Relaxed crystal structures

Li3NbO4 (I-43m), relaxed in r2SCAN+rVV10:
{"group": "I-43m", "cell": {"a": 8.366}, "sites": [["Li", "24g", 0.379, 0.379, 0.1064], ["Nb", "8c", 0.1409, 0.1409, 0.1409], ["O", "8c", 0.8861, 0.8861, 0.8861], ["O", "24g", 0.1232, 0.1232, 0.3636]]}

Na3TaO4 (P2/c), relaxed in r2SCAN+rVV10:
{"group": "P2/c", "cell": {"a": 5.711, "b": 6.513, "c": 5.41, "beta": 109.42}, "sites": [["Ta", "2e", 0, 0.1407, 0.25], ["Na", "2e", 0, 0.621, 0.25], ["Na", "2f", 0.5, 0.877, 0.25], ["Na", "2f", 0.5, 0.3875, 0.25], ["O", "4g", 0.1989, 0.1003, 0.0079], ["O", "4g", 0.2248, 0.3362, 0.4598]]}

Na3NbO4 (P2/c), relaxed in r2SCAN+rVV10:
{"group": "P2/c", "cell": {"a": 5.708, "b": 6.508, "c": 5.417, "beta": 109.4}, "sites": [["Nb", "2e", 0, 0.1433, 0.25], ["Na", "2e", 0, 0.623, 0.25], ["Na", "2f", 0.5, 0.8779, 0.25], ["Na", "2f", 0.5, 0.3839, 0.25], ["O", "4g", 0.2004, 0.1016, 0.0102], ["O", "4g", 0.2243, 0.3372, 0.4608]]}

K3TaO4 (P2/c), relaxed in r2SCAN+rVV10:
{"group": "P2/c", "cell": {"a": 6.468, "b": 7.253, "c": 5.674, "beta": 108.82}, "sites": [["Ta", "2e", 0, 0.1208, 0.25], ["K", "2e", 0, 0.612, 0.25], ["K", "2f", 0.5, 0.8909, 0.25], ["K", "2f", 0.5, 0.369, 0.25], ["O", "4g", 0.1706, 0.0904, 0.005], ["O", "4g", 0.2045, 0.2991, 0.4322]]}

Na3PaO4 (P2/c), relaxed in r2SCAN+rVV10:
{"group": "P2/c", "cell": {"a": 5.803, "b": 6.785, "c": 5.924, "beta": 110.11}, "sites": [["Pa", "2e", 0, 0.1432, 0.25], ["Na", "2e", 0, 0.6243, 0.25], ["Na", "2f", 0.5, 0.8649, 0.25], ["Na", "2f", 0.5, 0.4102, 0.25], ["O", "4g", 0.2094, 0.0971, -0.0043], ["O", "4g", 0.2334, 0.3543, 0.47]]}

K3NbO4 (P2/c), relaxed in r2SCAN+rVV10:
{"group": "P2/c", "cell": {"a": 6.46, "b": 7.246, "c": 5.697, "beta": 108.85}, "sites": [["Nb", "2e", 0, 0.1227, 0.25], ["K", "2e", 0, 0.6137, 0.25], ["K", "2f", 0.5, 0.8901, 0.25], ["K", "2f", 0.5, 0.3649, 0.25], ["O", "4g", 0.1726, 0.0914, 0.0076], ["O", "4g", 0.2036, 0.3, 0.4329]]}

K3NbO4 (P-1), relaxed in r2SCAN+rVV10:
{"group": "P-1", "cell": {"a": 6.459, "b": 7.245, "c": 5.725, "alpha": 89.68, "beta": 108.74, "gamma": 91.87}, "sites": [["Nb", "2i", 0.0185, 0.1241, 0.2575], ["K", "2i", 0.0003, 0.6143, 0.2466], ["K", "2i", 0.4999, 0.89, 0.2405], ["K", "2i", 0.5207, 0.3648, 0.2676], ["O", "2i", 0.1783, 0.0986, 0.0182], ["O", "2i", 0.8316, 0.0862, 0.5027], ["O", "2i", 0.2136, 0.308, 0.4445], ["O", "2i", 0.806, 0.2921, 0.0787]]}

Na3TaO4 (C2/c), relaxed in r2SCAN+rVV10:
{"group": "C2/c", "cell": {"a": 9.161, "b": 9.161, "c": 9.942, "beta": 115.01}, "sites": [["Ta", "8f", 0.0713, 0.8704, 0.1245], ["Na", "8f", 0.5545, 0.889, 0.1254], ["Na", "8f", 0.3091, 0.1294, 0.1172], ["Na", "8f", 0.8153, 0.1318, 0.1334], ["O", "8f", 0.0499, 0.1057, 0.0967], ["O", "8f", 0.8506, 0.8853, 0.1535], ["O", "8f", 0.2805, 0.8817, 0.1318], ["O", "8f", 0.0569, 0.6645, 0.1174]]}

Na3NbO4 (C2/m), relaxed in r2SCAN+rVV10:
{"group": "C2/m", "cell": {"a": 11.031, "b": 12.899, "c": 5.686, "beta": 109.27}, "sites": [["Na", "2a", 0, 0, 0], ["Na", "2b", 0, 0.5, 0], ["Na", "4f", 0.25, 0.25, 0.5], ["Na", "4g", 0, 0.2406, 0], ["Na", "4h", 0, 0.124, 0.5], ["Na", "8j", 0.2461, 0.3728, 0.0211], ["Nb", "4h", 0, 0.366, 0.5], ["Nb", "4i", 0.2385, 0, 0.4707], ["O", "4i", 0.1535, 0, 0.7087], ["O", "4i", 0.3872, 0, 0.3008], ["O", "8j", 0.1049, 0.2703, 0.7262], ["O", "8j", 0.1203, 0.3879, 0.3074], ["O", "8j", 0.1451, 0.1088, 0.2679]]}

Na3NbO4 (I-43m), relaxed in r2SCAN+rVV10:
{"group": "I-43m", "cell": {"a": 9.126}, "sites": [["Na", "24g", 0.3736, 0.3736, 0.1176], ["Nb", "8c", 0.1323, 0.1323, 0.1323], ["O", "8c", 0.8947, 0.8947, 0.8947], ["O", "24g", 0.1197, 0.1197, 0.3381]]}

Na3NbO4 (C2/c), relaxed in r2SCAN+rVV10:
{"group": "C2/c", "cell": {"a": 9.159, "b": 9.16, "c": 9.942, "beta": 115.03}, "sites": [["Nb", "8f", 0.0722, 0.8681, 0.1241], ["Na", "8f", 0.5566, 0.8876, 0.1256], ["Na", "8f", 0.3083, 0.1291, 0.1162], ["Na", "8f", 0.817, 0.1303, 0.1345], ["O", "8f", 0.0502, 0.1075, 0.0962], ["O", "8f", 0.8494, 0.8845, 0.1538], ["O", "8f", 0.2805, 0.881, 0.1307], ["O", "8f", 0.0576, 0.663, 0.1183]]}
